Relaxed structures from a DFT study of an O dangling bond (backed by one Si) near the interface of SiO2 on Si(001) (model 3)

They can include metastable forms and reference structures, such as a clean host or a free molecule. Learned potentials proposed many of the starting structures, and made any amorphous part.

A periodic cell (H5O69Si133, charge -1), relaxed in HSE06:
207
Lattice="10.8886 0 0 0 10.8886 0 0.5359 0.1607 30.0152" pbc="T T T"
O 2.825 8.191 0.184
O 8.305 2.715 0.303
Si 4.406 4.109 0.604
Si 1.67 7.094 0.612
Si 3.944 9.316 0.638
Si 1.289 1.287 0.714
Si 7.246 1.562 0.809
Si 7.466 7.386 0.805
Si 9.159 9.109 0.758
Si 9.406 3.791 0.889
Si 2.838 5.41 1.851
Si 2.824 0.03 1.978
Si 8.303 5.527 2.024
Si 0.099 8.198 1.98
Si 5.583 8.214 1.964
Si 5.657 2.772 2.061
Si 8.31 10.844 2.119
Si 0.047 2.617 2.183
Si 4.219 1.384 3.337
Si 1.496 4.088 3.323
Si 4.225 6.762 3.274
Si 6.957 4.161 3.422
Si 9.718 6.795 3.399
Si 1.456 9.563 3.357
Si 6.847 9.568 3.425
Si 9.637 1.269 3.534
Si 2.853 8.152 4.643
Si 2.853 2.739 4.7
Si 0.17 5.431 4.743
Si 5.547 5.472 4.744
Si 8.281 8.17 4.705
Si 5.531 0.045 4.771
Si 8.287 2.738 4.765
Si 0.147 10.845 4.827
Si 1.502 1.377 6.099
Si 6.913 1.394 6.117
Si 4.201 4.095 6.088
Si 9.68 4.077 6.1
Si 1.521 6.815 6.073
Si 6.929 6.824 6.091
Si 4.175 9.518 6.066
Si 9.629 9.498 6.121
Si 8.298 5.442 7.43
Si 11.018 8.144 7.439
Si 5.557 8.187 7.44
Si 2.838 10.884 7.443
Si 0.135 2.716 7.467
Si 5.56 2.75 7.459
Si 2.857 5.458 7.456
Si 8.282 10.9 7.457
Si 4.197 1.373 8.784
Si 9.647 1.362 8.831
Si 1.499 4.082 8.809
Si 6.941 4.095 8.811
Si 4.216 6.821 8.824
Si 9.665 6.785 8.794
Si 1.469 9.524 8.799
Si 6.907 9.551 8.81
Si 8.283 8.152 10.115
Si 2.866 2.727 10.164
Si 8.283 2.731 10.19
Si 11.019 5.426 10.157
Si 5.592 5.456 10.17
Si 2.834 8.185 10.172
Si 5.542 10.932 10.154
Si 11.011 10.875 10.173
Si 1.51 1.353 11.509
Si 6.871 1.398 11.544
Si 4.24 4.088 11.528
Si 9.667 4.089 11.54
Si 1.493 6.774 11.515
Si 6.956 6.815 11.526
Si 9.618 9.494 11.486
Si 4.182 9.588 11.516
Si 11.05 2.707 12.847
Si 10.951 8.09 12.827
Si 5.57 8.221 12.803
Si 8.208 10.839 12.802
Si 2.902 5.45 12.881
Si 8.313 5.453 12.911
Si 2.842 10.924 12.938
Si 5.556 2.775 12.978
Si 9.593 1.312 14.056
Si 1.423 9.44 14.123
Si 1.552 4.053 14.209
Si 4.275 6.889 14.192
Si 6.877 9.52 14.243
Si 6.96 4.161 14.334
Si 9.649 6.792 14.321
Si 4.193 1.409 14.368
Si 10.872 10.754 15.383
Si 8.375 2.676 15.512
Si 2.81 8.173 15.505
Si 11.092 5.386 15.566
Si 5.756 5.761 15.641
Si 8.237 8.182 15.634
Si 3.027 2.969 15.74
Si 5.573 10.901 15.658
O 1.039 0.88 16.109
Si 10.107 3.644 16.764
Si 4.204 4.623 16.846
Si 7.256 1.155 16.905
Si 1.777 6.559 16.869
Si 4.002 9.626 16.873
Si 9.384 9.749 16.886
O 2.326 2.604 17.222
Si 0.812 2.004 17.259
Si 6.897 7.12 17.258
O 3 5.606 17.386
O 8.331 10.904 17.396
H 3.084 10.564 17.573
O 5.014 4.003 18.102
H 9.679 4.054 18.11
O 6.738 2.004 18.189
O 1.047 7.208 18.161
O 9.972 8.977 18.197
Si 5.362 8.531 18.384
O 11.18 1.236 18.567
Si 6.29 3.4 18.879
O 7.538 4.448 18.881
O 9.542 6.435 18.925
Si 10.602 7.671 18.938
Si 7.978 6.002 19.138
O 5.98 9.807 19.218
O 4.743 7.512 19.508
Si 10.936 1.255 20.178
O 5.818 3.119 20.367
O 11.032 8.123 20.418
O 9.333 1.152 20.508
O 4.685 0.785 20.716
O 0.678 2.598 20.715
O 7.731 6.282 20.723
Si 5.645 10.391 20.707
O 0.702 10.751 20.719
O 3.238 2.938 20.999
Si 4.532 7.657 21.123
Si 4.68 2.332 21.225
O 7.049 10.829 21.345
O 1.601 4.911 21.434
Si 10.944 9.427 21.379
O 3.025 7.222 21.463
O 4.882 9.199 21.502
Si 8.598 0.222 21.619
O 9.365 9.687 21.642
Si 1.784 3.264 21.759
O 5.545 6.72 21.946
Si 7.009 6.102 22.176
Si 2.335 6.014 22.323
O 5.26 2.458 22.734
O 6.941 4.556 22.65
O 0.799 9.139 22.77
O 8.728 0.923 23.056
O 3.548 5.298 23.111
O 1.674 2.829 23.224
O 1.382 6.689 23.444
O 7.735 6.944 23.356
Si 6.181 3.464 23.594
Si 0.689 8.042 23.945
O 10.041 7.729 24.256
O 7.228 2.564 24.439
Si 8.108 1.215 24.503
Si 3.938 5.135 24.645
O 5.297 4.266 24.679
Si 8.603 7.21 24.694
O 7.209 10.821 24.97
O 4.226 6.608 25.261
O 1.354 8.626 25.282
O 9.342 1.445 25.517
O 2.748 4.454 25.466
O 8.735 5.819 25.529
O 7.971 8.365 25.655
O 5.466 8.875 25.802
H 2.861 10.576 25.887
Si 6.924 9.566 25.951
O 0.788 2.691 26.189
Si 4.588 7.653 26.42
Si 2.163 9.409 26.432
Si 10.191 2.235 26.627
Si 2.065 3.577 26.598
O 9.373 3.599 26.996
Si 9.007 5.181 26.988
O 3.253 8.342 27.036
O 3.193 2.61 27.254
O 5.395 4.125 27.433
O 6.993 10.174 27.468
O 5.422 6.819 27.555
O 1.124 9.925 27.576
O 1.646 4.645 27.747
O 10.245 6.005 27.67
O 5.414 1.429 27.77
O 10.367 1.165 27.855
O 7.661 5.39 27.86
Si 4.609 2.815 27.98
Si 6.072 5.441 28.103
Si 6.186 0.214 28.512
Si 0.595 5.5 28.588
Si 11.043 10.758 28.56
O 9.941 9.742 29.205
O 1.396 6.713 29.308
O 5.126 10.177 29.325
H 7.721 7.289 29.393
O 7.221 0.906 29.536
O 4.408 3.128 29.568
O 10.849 4.525 29.699
O 5.797 5.347 29.713
H 2.384 2.391 29.761
O 0.966 0.349 29.876

A periodic cell (H5O69Si133, net moment 1 μB), relaxed in HSE06:
207
Lattice="10.8886 0 0 0 10.8886 0 0.5359 0.1607 30.0152" pbc="T T T"
O 2.818 8.185 0.178
O 8.31 2.707 0.285
Si 4.402 4.111 0.625
Si 1.664 7.093 0.622
Si 3.937 9.307 0.646
Si 1.29 1.282 0.727
Si 7.244 1.56 0.798
Si 7.462 7.378 0.802
Si 9.152 9.102 0.765
Si 9.418 3.777 0.872
Si 2.83 5.41 1.861
Si 2.826 0.025 1.985
Si 8.317 5.519 2.008
Si 0.096 8.2 1.985
Si 5.581 8.207 1.964
Si 5.666 2.772 2.063
Si 8.302 10.842 2.114
Si 0.046 2.612 2.188
Si 4.223 1.383 3.337
Si 1.494 4.084 3.328
Si 4.225 6.76 3.278
Si 6.971 4.16 3.417
Si 9.718 6.79 3.397
Si 1.457 9.561 3.362
Si 6.844 9.564 3.424
Si 9.633 1.264 3.533
Si 2.855 8.15 4.646
Si 2.856 2.737 4.7
Si 0.17 5.43 4.745
Si 5.555 5.468 4.739
Si 8.282 8.167 4.702
Si 5.533 0.043 4.771
Si 8.291 2.736 4.766
Si 0.147 10.844 4.827
Si 1.505 1.376 6.098
Si 6.916 1.392 6.116
Si 4.207 4.093 6.085
Si 9.683 4.075 6.101
Si 1.523 6.813 6.073
Si 6.931 6.823 6.09
Si 4.177 9.518 6.067
Si 9.631 9.495 6.119
Si 8.301 5.441 7.429
Si 0.132 8.143 7.437
Si 5.56 8.187 7.438
Si 2.842 10.884 7.442
Si 0.139 2.717 7.466
Si 5.563 2.748 7.457
Si 2.862 5.457 7.452
Si 8.286 10.899 7.454
Si 4.203 1.373 8.783
Si 9.652 1.361 8.827
Si 1.504 4.083 8.806
Si 6.945 4.095 8.808
Si 4.22 6.821 8.821
Si 9.668 6.785 8.792
Si 1.472 9.524 8.795
Si 6.911 9.55 8.808
Si 8.288 8.153 10.112
Si 2.872 2.728 10.161
Si 8.288 2.732 10.185
Si 11.026 5.428 10.153
Si 5.597 5.457 10.165
Si 2.838 8.187 10.167
Si 5.549 10.933 10.153
Si 11.016 10.876 10.169
Si 1.517 1.353 11.503
Si 6.881 1.398 11.542
Si 4.246 4.09 11.523
Si 9.673 4.09 11.533
Si 1.498 6.779 11.511
Si 6.961 6.816 11.52
Si 9.624 9.496 11.482
Si 4.187 9.589 11.511
Si 11.058 2.71 12.839
Si 10.958 8.097 12.823
Si 5.576 8.223 12.797
Si 8.222 10.842 12.802
Si 2.911 5.456 12.873
Si 8.319 5.455 12.903
Si 2.849 10.926 12.933
Si 5.562 2.777 12.972
Si 9.612 1.315 14.056
Si 1.431 9.447 14.122
Si 1.56 4.059 14.197
Si 4.28 6.895 14.188
Si 6.882 9.523 14.236
Si 6.965 4.165 14.325
Si 9.655 6.795 14.311
Si 4.201 1.41 14.361
Si 10.877 10.75 15.388
Si 8.377 2.677 15.499
Si 2.817 8.179 15.505
Si 11.103 5.394 15.554
Si 5.763 5.764 15.634
Si 8.238 8.178 15.625
Si 3.041 2.982 15.722
Si 5.581 10.902 15.654
O 1.032 0.837 16.187
Si 10.104 3.656 16.741
Si 4.212 4.631 16.836
Si 7.268 1.152 16.893
Si 1.787 6.561 16.863
Si 4.008 9.633 16.874
Si 9.38 9.741 16.872
Si 0.819 2.036 17.248
O 2.333 2.624 17.21
Si 6.897 7.127 17.251
O 3.008 5.608 17.395
O 8.346 10.908 17.403
H 3.1 10.567 17.592
O 5.011 4.004 18.107
H 9.691 4.057 18.097
O 6.751 2.003 18.185
O 1.056 7.197 18.169
O 9.983 8.985 18.197
Si 5.369 8.536 18.38
O 0.344 1.37 18.639
Si 6.303 3.403 18.852
O 7.545 4.453 18.887
O 9.544 6.435 18.931
Si 10.605 7.67 18.922
Si 7.973 6.015 19.121
O 5.984 9.81 19.237
O 4.756 7.521 19.524
Si 10.907 1.242 20.201
O 5.834 3.111 20.352
O 11.033 8.112 20.415
O 9.315 1.167 20.524
O 4.659 0.779 20.738
O 7.717 6.301 20.712
Si 5.644 10.39 20.715
O 0.681 10.748 20.728
O 0.628 2.551 20.912
O 3.259 2.951 20.996
Si 4.562 7.662 21.132
Si 4.726 2.325 21.211
O 1.596 4.962 21.414
Si 10.914 9.409 21.369
O 7.024 10.879 21.37
O 3.044 7.249 21.49
O 4.91 9.197 21.534
Si 8.582 0.221 21.631
Si 1.826 3.362 21.602
O 9.334 9.68 21.61
O 5.528 6.684 21.968
Si 7.016 6.097 22.166
Si 2.337 6.072 22.338
O 6.969 4.541 22.623
O 5.223 2.497 22.738
O 0.763 9.149 22.769
O 8.755 0.904 23.072
O 3.464 5.218 23.116
O 1.661 2.881 23.176
O 1.351 6.702 23.437
O 7.729 6.933 23.356
Si 6.2 3.477 23.584
Si 0.658 8.063 23.955
O 10.019 7.731 24.261
O 7.218 2.544 24.415
Si 8.1 1.194 24.512
O 5.324 4.313 24.651
Si 3.925 5.111 24.655
Si 8.583 7.202 24.704
O 7.194 10.803 24.956
O 4.125 6.591 25.262
O 1.347 8.643 25.273
O 2.758 4.303 25.398
O 9.331 1.446 25.521
O 8.732 5.808 25.528
O 7.947 8.354 25.657
O 5.442 8.843 25.761
Si 6.893 9.551 25.947
H 2.847 10.585 25.885
O 0.766 2.686 26.179
Si 4.553 7.644 26.41
Si 2.146 9.422 26.44
Si 2.045 3.563 26.624
Si 10.168 2.231 26.651
O 9.358 3.6 26.997
Si 8.982 5.18 27
O 3.234 8.352 27.031
O 3.143 2.6 27.318
O 5.336 4.117 27.424
O 5.389 6.8 27.522
O 6.948 10.167 27.451
O 1.102 9.939 27.566
O 1.629 4.718 27.669
O 10.205 6.01 27.694
O 5.382 1.422 27.765
O 7.618 5.372 27.838
O 10.352 1.166 27.867
Si 4.582 2.802 28.012
Si 6.033 5.427 28.098
Si 6.163 0.212 28.516
Si 0.578 5.51 28.587
Si 11.031 10.758 28.578
O 9.932 9.737 29.206
O 1.38 6.71 29.315
O 5.112 10.171 29.327
H 7.716 7.285 29.388
O 7.213 0.913 29.515
O 4.41 3.116 29.594
O 10.875 4.474 29.662
O 5.767 5.348 29.702
H 2.378 2.388 29.773
O 0.967 0.349 29.878

A periodic cell (H5O69Si133, charge +1), relaxed in HSE06:
207
Lattice="10.8886 0 0 0 10.8886 0 0.5359 0.1607 30.0152" pbc="T T T"
O 2.823 8.193 0.184
O 8.316 2.71 0.303
Si 4.406 4.106 0.573
Si 1.666 7.095 0.581
Si 3.947 9.316 0.612
Si 1.284 1.275 0.677
Si 9.149 9.102 0.722
Si 7.249 1.557 0.777
Si 7.46 7.373 0.773
Si 9.421 3.789 0.863
Si 2.839 5.409 1.846
Si 2.824 0.031 1.965
Si 8.303 5.524 2.013
Si 0.091 8.201 1.97
Si 5.587 8.206 1.953
Si 5.655 2.77 2.051
Si 8.313 10.835 2.11
Si 0.068 2.614 2.17
Si 4.221 1.38 3.318
Si 1.5 4.089 3.309
Si 4.224 6.762 3.252
Si 1.457 9.562 3.33
Si 6.957 4.157 3.398
Si 9.718 6.793 3.382
Si 6.849 9.561 3.409
Si 9.641 1.272 3.503
Si 2.855 8.15 4.643
Si 2.857 2.735 4.699
Si 0.172 5.43 4.739
Si 5.55 5.474 4.74
Si 8.284 8.166 4.708
Si 5.533 0.042 4.766
Si 8.289 2.736 4.763
Si 0.148 10.84 4.821
Si 1.501 1.373 6.084
Si 6.915 1.388 6.104
Si 4.205 4.094 6.074
Si 9.682 4.077 6.088
Si 1.522 6.812 6.062
Si 6.929 6.822 6.084
Si 4.177 9.518 6.055
Si 9.632 9.498 6.111
Si 8.301 5.438 7.436
Si 0.136 8.141 7.445
Si 5.556 8.186 7.447
Si 2.841 10.881 7.448
Si 0.135 2.713 7.471
Si 5.564 2.747 7.463
Si 2.86 5.455 7.46
Si 8.283 10.898 7.463
Si 4.196 1.375 8.779
Si 9.646 1.362 8.827
Si 1.5 4.081 8.803
Si 6.941 4.096 8.808
Si 4.215 6.821 8.821
Si 9.664 6.786 8.79
Si 1.471 9.525 8.797
Si 6.905 9.55 8.807
Si 8.283 8.15 10.126
Si 2.868 2.726 10.176
Si 8.283 2.731 10.203
Si 11.022 5.424 10.166
Si 5.593 5.455 10.182
Si 2.835 8.183 10.185
Si 5.541 10.931 10.165
Si 11.012 10.874 10.183
Si 1.508 1.355 11.51
Si 6.865 1.404 11.547
Si 4.238 4.091 11.533
Si 9.665 4.093 11.543
Si 1.491 6.775 11.519
Si 6.954 6.817 11.531
Si 9.614 9.497 11.489
Si 4.178 9.591 11.52
Si 10.948 8.091 12.84
Si 5.569 8.222 12.822
Si 8.204 10.84 12.813
Si 11.05 2.706 12.866
Si 2.9 5.45 12.897
Si 8.312 5.455 12.929
Si 5.553 2.778 12.997
Si 2.84 10.926 12.953
Si 9.581 1.321 14.061
Si 1.419 9.445 14.128
Si 1.547 4.058 14.221
Si 4.266 6.893 14.203
Si 6.956 4.168 14.346
Si 9.646 6.796 14.333
Si 6.873 9.526 14.256
Si 4.186 1.414 14.377
Si 10.865 10.758 15.394
Si 8.373 2.681 15.533
Si 2.805 8.18 15.521
Si 11.088 5.389 15.587
Si 5.753 5.77 15.658
Si 8.236 8.189 15.651
Si 5.568 10.905 15.674
Si 3.026 2.975 15.761
O 1.032 0.905 16.087
Si 10.102 3.65 16.785
Si 7.248 1.159 16.925
Si 4.201 4.632 16.868
Si 1.771 6.568 16.889
Si 3.995 9.634 16.885
Si 9.383 9.757 16.91
O 2.322 2.603 17.233
Si 0.808 2.003 17.266
Si 6.897 7.126 17.27
O 2.996 5.614 17.396
O 8.324 10.909 17.405
H 3.073 10.572 17.578
O 5.011 4.011 18.117
H 9.677 4.057 18.132
O 6.73 2.011 18.2
O 1.043 7.219 18.175
O 9.971 8.984 18.214
Si 5.357 8.538 18.399
O 11.173 1.209 18.555
Si 6.288 3.407 18.897
O 7.536 4.454 18.883
O 9.54 6.44 18.925
Si 10.598 7.676 18.958
Si 7.979 6.004 19.15
O 5.968 9.82 19.221
O 4.741 7.512 19.511
Si 10.928 1.24 20.169
O 5.816 3.125 20.382
O 11.027 8.123 20.436
O 9.33 1.148 20.501
O 4.681 0.788 20.735
O 0.677 2.597 20.679
O 7.725 6.292 20.726
Si 5.641 10.393 20.721
O 0.704 10.751 20.727
O 3.239 2.94 21.012
Si 4.529 7.656 21.129
Si 4.685 2.333 21.242
O 7.048 10.829 21.349
O 1.585 4.917 21.431
Si 10.945 9.43 21.397
O 3.019 7.221 21.458
O 4.881 9.195 21.507
Si 8.597 0.226 21.624
Si 1.772 3.278 21.706
O 9.368 9.695 21.661
O 5.535 6.709 21.948
Si 7.003 6.102 22.179
Si 2.331 6.019 22.321
O 6.95 4.555 22.647
O 5.251 2.47 22.753
O 0.807 9.142 22.783
O 8.725 0.949 23.05
O 3.534 5.275 23.098
O 1.625 2.819 23.183
O 1.385 6.685 23.448
O 7.724 6.951 23.355
Si 6.188 3.474 23.601
Si 0.687 8.037 23.95
O 10.04 7.717 24.248
Si 8.101 1.219 24.499
O 7.224 2.571 24.453
Si 3.934 5.135 24.634
O 5.309 4.294 24.68
Si 8.6 7.209 24.686
O 7.204 10.82 24.953
O 4.184 6.611 25.257
O 1.342 8.611 25.297
O 2.75 4.414 25.433
O 9.334 1.436 25.52
O 8.725 5.814 25.521
O 7.976 8.364 25.652
O 5.466 8.868 25.777
Si 6.923 9.561 25.927
H 2.845 10.581 25.862
O 0.779 2.686 26.174
Si 4.579 7.658 26.402
Si 2.162 9.413 26.422
Si 10.183 2.234 26.619
Si 2.057 3.57 26.579
O 9.373 3.6 27
Si 8.996 5.178 26.975
O 3.261 8.362 27.038
O 3.173 2.603 27.259
O 5.376 4.124 27.425
O 6.987 10.168 27.449
O 5.413 6.82 27.538
O 1.135 9.933 27.582
O 1.641 4.657 27.715
O 10.225 6.009 27.672
O 5.407 1.43 27.76
O 10.367 1.175 27.861
O 7.651 5.381 27.855
Si 4.596 2.81 27.964
Si 6.061 5.442 28.078
Si 6.185 0.213 28.482
Si 11.037 10.758 28.544
Si 0.59 5.504 28.558
O 9.927 9.734 29.179
O 1.394 6.715 29.288
O 5.13 10.179 29.314
H 7.711 7.269 29.364
O 7.222 0.903 29.516
O 4.399 3.118 29.562
H 2.371 2.361 29.704
O 10.869 4.529 29.691
O 5.786 5.351 29.698
O 0.931 0.328 29.896
